Relaxed structures from a DFT study of the reaction O-H* + Hf(NEtMe)4 → O-Hf(NEtMe)3* + HNEtMe (first ligand exchange) on Ge(100)-(2×1), with one OH and one H on each dimer, and every OH on the same side of the row

They can include metastable forms and reference structures, such as a clean host or a free molecule. Learned potentials proposed many of the starting structures, and made any amorphous part.

A slab (C9Ge56H47HfN3O4), relaxed in r2SCAN+rVV10 with the first 32 atoms held:
120
Lattice="11.3135 0 0 0 11.3135 0 0 0 32.5" pbc="T T F"
H 3.679 0.85 6.012
H 9.329 0.845 6
H 4.81 1.982 6.005
H 10.466 1.981 6.005
H 0.845 3.673 6
H 6.507 3.678 6.011
H 1.98 4.81 6.005
H 7.639 4.811 6.005
H 3.673 6.502 6
H 9.335 6.507 6.012
H 4.809 7.637 6.005
H 10.467 7.639 6.005
H 0.85 9.335 6.012
H 6.502 9.33 6
H 1.982 10.467 6.005
H 7.637 10.466 6.005
Ge 2.828 0 6.94
Ge 8.485 0 6.94
Ge 0 2.828 6.94
Ge 5.657 2.828 6.94
Ge 2.828 5.657 6.94
Ge 8.485 5.657 6.94
Ge 0 8.485 6.94
Ge 5.657 8.485 6.94
Ge 1.414 1.414 8.354
Ge 7.071 1.414 8.354
Ge 4.243 4.243 8.354
Ge 9.899 4.243 8.354
Ge 1.414 7.071 8.354
Ge 7.071 7.071 8.354
Ge 4.243 9.899 8.354
Ge 9.899 9.899 8.354
Ge 11.293 0.017 9.763
Ge 8.502 2.794 9.755
Ge 2.81 2.851 9.761
Ge 0.032 5.642 9.76
Ge 5.633 5.677 9.76
Ge 2.836 8.463 9.762
Ge 8.465 8.51 9.76
Ge 5.68 11.304 9.762
Ge 4.25 1.429 11.101
Ge 7.058 4.221 11.077
Ge 9.919 7.088 11.084
Ge 1.4 9.89 11.106
Ge 4.228 7.066 11.246
Ge 7.076 9.911 11.248
Ge 9.893 1.403 11.25
Ge 1.427 4.248 11.254
Ge 8.526 5.612 12.387
Ge 2.857 11.289 12.441
Ge 5.641 2.852 12.501
Ge 11.29 8.504 12.511
Ge 8.484 0 12.732
Ge 0.005 2.823 12.681
Ge 2.83 5.661 12.737
Ge 5.647 8.49 12.671
Ge 1.506 1.336 13.945
Ge 7.168 6.974 13.855
Ge 6.991 1.496 14.021
Ge 9.849 4.312 13.986
Ge 1.331 7.147 14.032
Ge 4.187 9.967 14.021
Ge 4.307 4.192 14.103
Ge 9.936 9.834 14.105
Ge 6.294 5.15 15.22
Ge 8.953 7.869 15.239
Ge 5.146 0.513 15.292
Ge 3.336 2.265 15.279
Ge 8.015 3.337 15.264
Ge 10.792 6.156 15.282
Ge 2.319 9.005 15.276
Ge 0.575 10.816 15.251
H 5.517 0.137 16.736
H 8.405 2.974 16.699
H 11.147 5.766 16.725
H 2.684 8.66 16.728
O 8.21 8.059 16.821
O 0.348 0.224 16.894
O 2.789 2.684 16.934
O 6.128 5.796 16.936
H 5.37 6.395 17.06
H 2.087 2.078 17.208
H 11.273 10.92 17.525
H 3.314 6.184 17.755
H 9.433 9.554 18.109
Hf 7.469 7.191 18.426
H 6.753 4.088 18.545
H 4.131 9.208 18.454
H 5.814 9.665 18.716
H 8.317 3.321 18.782
C 3.218 6.487 18.803
H 2.661 7.425 18.833
N 5.478 7.603 18.868
H 10.255 4.596 19.037
N 8.301 5.403 19.014
C 5.031 8.972 19.037
C 7.651 4.11 19.169
C 9.439 9.494 19.199
H 2.62 5.724 19.306
H 10.159 6.343 19.322
C 9.664 5.389 19.521
H 5.077 5.645 19.459
C 4.585 6.625 19.473
H 10.464 9.249 19.534
H 9.21 10.494 19.599
N 8.478 8.509 19.655
H 4.806 9.198 20.092
H 4.426 6.875 20.537
H 6.824 2.755 20.639
C 7.269 3.752 20.605
H 9.716 5.22 20.606
H 6.541 4.461 21.006
C 8.463 8.5 21.109
H 8.137 3.749 21.267
H 7.553 6.551 21.374
H 6.407 7.901 21.426
H 9.458 8.205 21.488
H 8.298 9.525 21.481
C 7.412 7.583 21.708
H 7.478 7.59 22.797

A slab (C9Ge56H47HfN3O4), relaxed in r2SCAN+rVV10 with the first 32 atoms held:
120
Lattice="11.3135 0 0 0 11.3135 0 0 0 32.5" pbc="T T F"
H 3.678 0.85 6.012
H 9.329 0.845 6
H 4.81 1.982 6.005
H 10.466 1.981 6.005
H 0.845 3.673 6
H 6.507 3.678 6.011
H 1.98 4.81 6.005
H 7.639 4.81 6.005
H 3.673 6.502 6
H 9.335 6.507 6.012
H 4.809 7.638 6.005
H 10.467 7.639 6.005
H 0.85 9.335 6.012
H 6.502 9.33 6
H 1.982 10.467 6.005
H 7.637 10.466 6.005
Ge 2.828 0 6.94
Ge 8.485 0 6.94
Ge 0 2.828 6.94
Ge 5.657 2.828 6.94
Ge 2.828 5.657 6.94
Ge 8.485 5.657 6.94
Ge 0 8.485 6.94
Ge 5.657 8.485 6.94
Ge 1.414 1.414 8.354
Ge 7.071 1.414 8.354
Ge 4.243 4.243 8.354
Ge 9.899 4.243 8.354
Ge 1.414 7.071 8.354
Ge 7.071 7.071 8.354
Ge 4.243 9.899 8.354
Ge 9.899 9.899 8.354
Ge 11.295 0.022 9.763
Ge 2.804 2.848 9.757
Ge 8.51 2.803 9.759
Ge 0.019 5.641 9.761
Ge 5.636 5.681 9.759
Ge 2.84 8.471 9.765
Ge 8.463 8.504 9.759
Ge 5.681 11.291 9.758
Ge 4.242 1.411 11.081
Ge 7.077 4.243 11.08
Ge 9.901 7.078 11.097
Ge 1.411 9.909 11.11
Ge 1.407 4.238 11.245
Ge 4.237 7.072 11.246
Ge 7.075 9.897 11.249
Ge 9.904 1.411 11.256
Ge 5.657 2.829 12.435
Ge 2.85 0.001 12.472
Ge 8.507 5.633 12.454
Ge 11.296 8.503 12.479
Ge 0.006 2.824 12.716
Ge 2.818 5.653 12.693
Ge 5.654 8.485 12.698
Ge 8.492 11.306 12.711
Ge 1.508 1.349 14.016
Ge 6.991 1.485 13.974
Ge 4.308 4.164 13.982
Ge 9.834 4.304 14.036
Ge 7.147 6.986 13.966
Ge 1.329 7.138 13.989
Ge 4.181 9.962 14.028
Ge 9.964 9.84 14.067
Ge 6.191 5.122 15.218
Ge 5.167 0.514 15.27
Ge 3.397 2.306 15.28
Ge 7.947 3.325 15.253
Ge 10.801 6.18 15.279
Ge 8.993 7.931 15.259
Ge 2.318 8.963 15.262
Ge 0.577 10.785 15.279
H 5.601 0.169 16.704
H 8.251 2.916 16.703
H 11.208 5.851 16.723
H 2.68 8.525 16.689
O 0.27 0.013 16.929
O 3.096 2.982 16.911
O 5.81 5.703 16.884
O 8.455 8.371 16.922
H 7.732 7.791 17.193
H 5.144 5.138 17.294
H 3.103 10.903 17.445
H 10.128 3.724 17.472
H 2.763 2.338 17.581
H 0.485 3.159 17.587
C 10.907 3.415 18.182
H 0.377 8.348 18.364
H 4.216 10.058 18.517
C 3.314 10.671 18.493
Hf 0.416 0.743 18.732
H 9.78 9.897 18.688
H 11.18 4.3 18.777
H 10.223 7.494 18.849
H 4.36 1.19 18.915
H 2.487 10.063 18.877
N 10.473 2.307 19.017
H 8.519 3.043 19.099
N 2.298 1.473 19.237
C 10.982 8.202 19.184
C 3.488 0.632 19.294
H 3.333 3.279 19.647
C 10.333 9.53 19.559
C 9.29 2.645 19.779
H 8.438 0.661 19.86
C 2.492 2.684 20.028
H 1.6 3.309 20.008
H 0.206 7.757 20.024
N 11.279 10.555 19.991
H 3.72 0.384 20.343
H 9.583 9.372 20.35
C 8.724 1.464 20.543
H 9.521 3.466 20.479
H 7.839 1.765 21.105
H 2.711 2.441 21.078
H 9.458 1.058 21.242
H 1.173 9.396 21.309
C 0.559 10.306 21.288
H 1.205 11.14 21.575
H 11.1 10.199 22.063

A slab (C9Ge56H47HfN3O4), relaxed in r2SCAN+rVV10 with the first 32 atoms held:
120
Lattice="11.3135 0 0 0 11.3135 0 0 0 32.5" pbc="T T F"
H 3.678 0.85 6.012
H 9.329 0.845 6
H 4.81 1.982 6.005
H 10.466 1.981 6.005
H 0.845 3.673 6
H 6.507 3.678 6.011
H 1.98 4.81 6.005
H 7.639 4.81 6.005
H 3.673 6.502 6
H 9.335 6.507 6.012
H 4.809 7.638 6.005
H 10.467 7.639 6.005
H 0.85 9.335 6.012
H 6.502 9.33 6
H 1.982 10.467 6.005
H 7.637 10.466 6.005
Ge 2.828 0 6.94
Ge 8.485 0 6.94
Ge 0 2.828 6.94
Ge 5.657 2.828 6.94
Ge 2.828 5.657 6.94
Ge 8.485 5.657 6.94
Ge 0 8.485 6.94
Ge 5.657 8.485 6.94
Ge 1.414 1.414 8.354
Ge 7.071 1.414 8.354
Ge 4.243 4.243 8.354
Ge 9.899 4.243 8.354
Ge 1.414 7.071 8.354
Ge 7.071 7.071 8.354
Ge 4.243 9.899 8.354
Ge 9.899 9.899 8.354
Ge 11.293 0.018 9.76
Ge 2.81 2.849 9.761
Ge 8.508 2.809 9.758
Ge 0.023 5.631 9.759
Ge 5.633 5.68 9.758
Ge 2.849 8.47 9.76
Ge 8.464 8.507 9.759
Ge 5.669 11.296 9.765
Ge 4.237 1.419 11.107
Ge 7.071 4.245 11.083
Ge 9.903 7.07 11.083
Ge 1.42 9.907 11.097
Ge 9.901 1.412 11.246
Ge 4.239 7.073 11.248
Ge 7.063 9.895 11.247
Ge 1.419 4.239 11.253
Ge 8.481 5.663 12.446
Ge 0.025 8.461 12.448
Ge 2.816 0.013 12.486
Ge 5.675 2.828 12.461
Ge 0.006 2.82 12.706
Ge 2.836 5.656 12.708
Ge 5.649 8.484 12.71
Ge 8.481 11.31 12.692
Ge 7.006 1.477 14.015
Ge 4.337 4.179 14.002
Ge 9.823 4.314 13.972
Ge 7.135 6.993 14.011
Ge 1.353 7.134 14.029
Ge 9.978 9.813 13.957
Ge 4.162 9.973 14.015
Ge 1.473 1.351 14.062
Ge 10.787 6.151 15.25
Ge 9.038 7.953 15.223
Ge 5.144 0.51 15.274
Ge 3.387 2.317 15.266
Ge 7.999 3.332 15.257
Ge 6.224 5.114 15.283
Ge 2.311 9.004 15.286
Ge 0.504 10.756 15.261
H 5.521 0.124 16.716
H 8.431 2.964 16.686
H 11.094 5.744 16.698
H 2.701 8.66 16.731
O 3.037 2.863 16.908
O 5.886 5.715 16.934
O 8.714 8.567 16.891
O 11.268 11.182 16.922
H 10.541 10.601 17.181
H 8.107 7.984 17.362
H 3.151 6.055 17.515
H 5.621 5.01 17.575
H 1.48 6.584 17.712
H 5.441 2.005 18.282
H 6.945 2.923 18.335
C 2.381 6.29 18.264
H 3.176 11.175 18.344
H 1.229 1.354 18.711
Hf 3.263 3.521 18.73
H 2.74 7.174 18.813
C 6.014 2.724 18.883
H 1.743 10.274 18.851
N 5.249 3.947 19.117
H 11.001 6.512 19.129
N 2.163 5.165 19.157
C 2.487 11.004 19.177
H 10.743 4.768 19.259
H 5.13 6.702 19.273
H 6.978 5.053 19.54
C 1.806 0.998 19.57
H 6.282 2.222 19.823
C 11.104 5.651 19.791
N 2.731 2.047 19.994
C 5.989 4.855 19.984
H 3.054 10.57 20.003
C 1.237 5.449 20.238
C 5.274 6.172 20.216
H 1.077 0.811 20.374
H 10.459 5.821 20.656
H 4.294 6.014 20.672
H 1.572 6.349 20.78
H 6.187 4.359 20.949
H 1.278 4.617 20.947
H 5.864 6.808 20.878
H 3.924 0.905 21.341
C 3.324 1.823 21.297
H 3.984 2.655 21.562
H 2.553 1.751 22.076
